Relaxed structures: Fm-3m Pt(111) on C2/m Zn2V2O7(110)

11 cells of Pt(111) on 3 of Zn2V2O7(110), with [1-21] along [001]; the film is strained by +3.6% and +2.6% in the plane and −3.7% along its normal. The learned potential PET-MAD placed the film on the substrate, for up to three pairs of terminations. DFT then relaxed up to 6 Å on each side of the interface, with the rest of the substrate held and the rest of the film rigid, and the same atoms of each slab alone.

The interface (O84Pt66V24Zn24), relaxed in r2SCAN+rVV10:
198
Lattice="4.9676 0 0 -2.3415 15.7889 0 0 0 46.08" pbc="T T F"
O 4.571 2.389 7.018
O 3.79 7.651 7.018
O 3.01 12.915 7.018
O 2.703 0.078 7.15
O 1.923 5.341 7.15
O 1.142 10.604 7.15
Zn 0.999 3.667 7.659
Zn 0.218 8.93 7.659
Zn -0.562 14.193 7.659
V 3.469 1.421 7.873
V 2.689 6.684 7.873
V 1.908 11.947 7.873
O 2.31 2.457 8.626
O 1.53 7.72 8.626
O 0.749 12.983 8.626
O 4.417 0.749 9.188
O 3.637 6.012 9.188
O 2.856 11.275 9.188
O 0.381 3.949 9.512
O -0.4 9.212 9.512
O -1.18 14.475 9.512
V -0.548 5.05 10.398
V -1.329 10.313 10.398
V -2.109 15.576 10.398
Zn 1.823 2.77 10.654
Zn 1.043 8.033 10.654
Zn 0.262 13.296 10.654
O 1.154 0.965 11.2
O 3.063 4.314 11.232
O 0.373 6.228 11.2
O 2.282 9.577 11.232
O -0.407 11.491 11.2
O 1.502 14.84 11.232
O 0.576 3.762 12.059
O -0.205 9.025 12.059
O -0.985 14.288 12.059
O 3.314 1.865 12.198
O 2.533 7.128 12.198
O 1.753 12.391 12.198
Zn 2.626 0.043 12.605
Zn 1.846 5.306 12.605
Zn 1.065 10.569 12.605
V 4.232 3.072 12.965
V 3.452 8.335 12.965
V 2.671 13.598 12.965
O 3.314 4.16 13.894
O 2.533 9.423 13.894
O 1.753 14.686 13.894
O 0.142 2.174 14.18
O -0.638 7.437 14.18
O -1.419 12.7 14.18
O 1.938 0.188 14.467
O 1.158 5.451 14.467
O 0.377 10.714 14.467
V 1.02 1.276 15.395
V 0.239 6.539 15.395
V -0.541 11.802 15.395
Zn 2.626 4.305 15.755
Zn 1.846 9.568 15.755
Zn 1.065 14.831 15.755
O 1.938 2.483 16.163
O 1.158 7.746 16.163
O 0.378 13.009 16.163
O 4.662 0.594 16.319
O 3.882 5.856 16.319
O 3.101 11.119 16.319
O 2.151 0.036 17.073
O 1.37 5.299 17.073
O 0.59 10.562 17.073
O 4.094 3.409 17.229
O 3.314 8.672 17.229
O 2.533 13.935 17.229
Zn 3.407 1.587 17.636
Zn 2.626 6.85 17.636
Zn 1.846 12.113 17.636
V 0.045 4.617 17.997
V -0.735 9.88 17.997
V -1.516 15.143 17.997
O 4.875 0.442 18.925
O 4.094 5.705 18.925
O 3.314 10.967 18.925
O 0.923 3.719 19.212
O 0.142 8.982 19.212
O -0.638 14.244 19.212
O 2.719 1.733 19.498
O 1.938 6.996 19.498
O 1.158 12.258 19.498
V 1.8 2.82 20.427
V 1.02 8.084 20.427
V 0.239 13.346 20.427
Zn 4.187 0.587 20.787
Zn 3.407 5.85 20.787
Zn 2.626 11.113 20.787
O 2.705 4.048 21.153
O 1.979 9.248 21.173
O 1.166 14.556 21.156
O 0.515 2.113 21.383
O -0.289 7.484 21.398
O -1.009 12.645 21.448
O 2.979 1.671 22.04
O -0.067 4.975 22.048
O 1.436 12.125 22.079
O -1.567 15.377 22.066
O 2.227 6.718 22.26
O -0.959 10.225 22.293
Zn 4.2 3.185 22.509
Zn 3.348 8.389 22.641
Zn 2.596 13.67 22.605
V 1.736 0.729 22.883
V 0.16 11.303 22.992
V 0.998 5.797 23.088
O 1.22 10.106 23.765
O 0.572 15.565 23.814
O 1.792 4.396 23.87
O 0.862 1.543 23.989
O -0.43 12.201 24.244
O 0.216 6.649 24.271
O 4.251 3.497 24.506
O 2.986 8.29 24.643
O 2.37 13.714 24.615
V 2.784 3.986 25.234
V 1.873 9.484 25.238
V 1.335 14.953 25.238
Zn 0.24 2.274 25.809
Zn -0.819 7.234 25.91
Zn -1.362 12.701 25.925
O 4.565 0.409 26.046
O 2.675 10.777 26.018
O 2.212 2.556 26.059
O 2.949 5.449 26.077
O 0.495 8.913 26.087
O -0.004 14.392 26.126
Pt 4.885 0.518 28.107
Pt 2.452 2.143 28.099
Pt -0.034 3.513 28.121
Pt 2.556 5.034 28.119
Pt 0.196 9.201 28.12
Pt 2.604 10.648 28.11
Pt 0.05 14.831 28.149
Pt 0.132 6.376 28.179
Pt 2.689 7.809 28.165
Pt 0.06 12.037 28.165
Pt 2.538 13.434 28.169
Pt 3.209 0.619 30.271
Pt 0.767 2.02 30.309
Pt 3.3 3.479 30.341
Pt 0.92 4.901 30.331
Pt 3.51 9.243 30.337
Pt 1.002 10.628 30.343
Pt -1.589 14.984 30.342
Pt 3.426 6.345 30.408
Pt 0.988 7.781 30.385
Pt -1.544 12.08 30.392
Pt 0.908 13.527 30.398
Pt 1.644 0.612 32.511
Pt 4.127 2.018 32.502
Pt 1.671 3.444 32.516
Pt 4.208 4.865 32.515
Pt 1.731 6.315 32.534
Pt -0.72 7.779 32.533
Pt 1.813 9.216 32.522
Pt -0.678 10.656 32.521
Pt 1.753 12.094 32.525
Pt -0.751 13.555 32.531
Pt 1.763 14.998 32.511
Pt 0.01 0.591 34.676
Pt 2.507 2.027 34.676
Pt 0.036 3.462 34.676
Pt 2.533 4.898 34.676
Pt 0.062 6.333 34.676
Pt 2.559 7.768 34.676
Pt 0.088 9.204 34.676
Pt 2.585 10.639 34.676
Pt 0.114 12.074 34.676
Pt 2.611 13.51 34.676
Pt 0.14 14.945 34.676
Pt 3.321 0.584 36.839
Pt 0.85 2.019 36.839
Pt 3.346 3.454 36.839
Pt 0.876 4.89 36.839
Pt 3.372 6.325 36.839
Pt 0.901 7.761 36.839
Pt 3.398 9.196 36.839
Pt 0.927 10.631 36.839
Pt -1.544 12.067 36.839
Pt 0.953 13.502 36.839
Pt -1.518 14.937 36.839
Pt 1.664 0.575 39.039
Pt 4.16 2.011 39.039
Pt 1.69 3.446 39.039
Pt 4.186 4.881 39.039
Pt 1.715 6.317 39.039
Pt -0.755 7.752 39.039
Pt 1.741 9.187 39.039
Pt -0.73 10.623 39.039
Pt 1.767 12.058 39.039
Pt -0.704 13.493 39.039
Pt 1.793 14.929 39.039

The strained slab of Fm-3m Pt(111) alone (Pt66), relaxed in r2SCAN+rVV10:
66
Lattice="4.9676 0 0 -2.3415 15.7889 0 0 0 24" pbc="T T F"
Pt 0.01 0.624 6.58
Pt 2.506 2.059 6.58
Pt 0.036 3.493 6.58
Pt 2.534 4.928 6.579
Pt 0.061 6.362 6.58
Pt 2.557 7.797 6.58
Pt 0.086 9.233 6.58
Pt 2.583 10.669 6.58
Pt 0.113 12.106 6.58
Pt 2.61 13.542 6.58
Pt 0.139 14.977 6.58
Pt 3.316 0.611 8.779
Pt 0.846 2.046 8.78
Pt 3.343 3.481 8.78
Pt 0.873 4.916 8.78
Pt 3.369 6.352 8.78
Pt 0.897 7.787 8.78
Pt 3.392 9.222 8.779
Pt 0.921 10.658 8.779
Pt -1.549 12.093 8.779
Pt 0.949 13.529 8.78
Pt -1.522 14.964 8.78
Pt 1.653 0.601 10.933
Pt 4.15 2.037 10.933
Pt 1.679 3.472 10.933
Pt 4.176 4.908 10.933
Pt 1.705 6.343 10.933
Pt -0.766 7.779 10.932
Pt 1.73 9.214 10.932
Pt -0.741 10.649 10.933
Pt 1.756 12.084 10.932
Pt -0.715 13.519 10.932
Pt 1.782 14.955 10.932
Pt -0.002 0.596 13.084
Pt 2.495 2.031 13.084
Pt 0.024 3.466 13.084
Pt 2.521 4.902 13.084
Pt 0.05 6.337 13.084
Pt 2.547 7.772 13.084
Pt 0.076 9.208 13.084
Pt 2.573 10.643 13.084
Pt 0.102 12.079 13.084
Pt 2.599 13.514 13.084
Pt 0.128 14.949 13.084
Pt 3.309 0.588 15.247
Pt 0.838 2.023 15.247
Pt 3.334 3.459 15.247
Pt 0.864 4.894 15.247
Pt 3.36 6.329 15.247
Pt 0.889 7.765 15.247
Pt 3.386 9.2 15.247
Pt 0.915 10.635 15.247
Pt -1.556 12.071 15.247
Pt 0.941 13.506 15.247
Pt -1.53 14.941 15.247
Pt 1.652 0.579 17.447
Pt 4.148 2.015 17.447
Pt 1.678 3.45 17.447
Pt 4.174 4.885 17.447
Pt 1.703 6.321 17.447
Pt -0.767 7.756 17.447
Pt 1.729 9.191 17.447
Pt -0.742 10.627 17.447
Pt 1.755 12.062 17.447
Pt -0.716 13.497 17.447
Pt 1.781 14.933 17.447
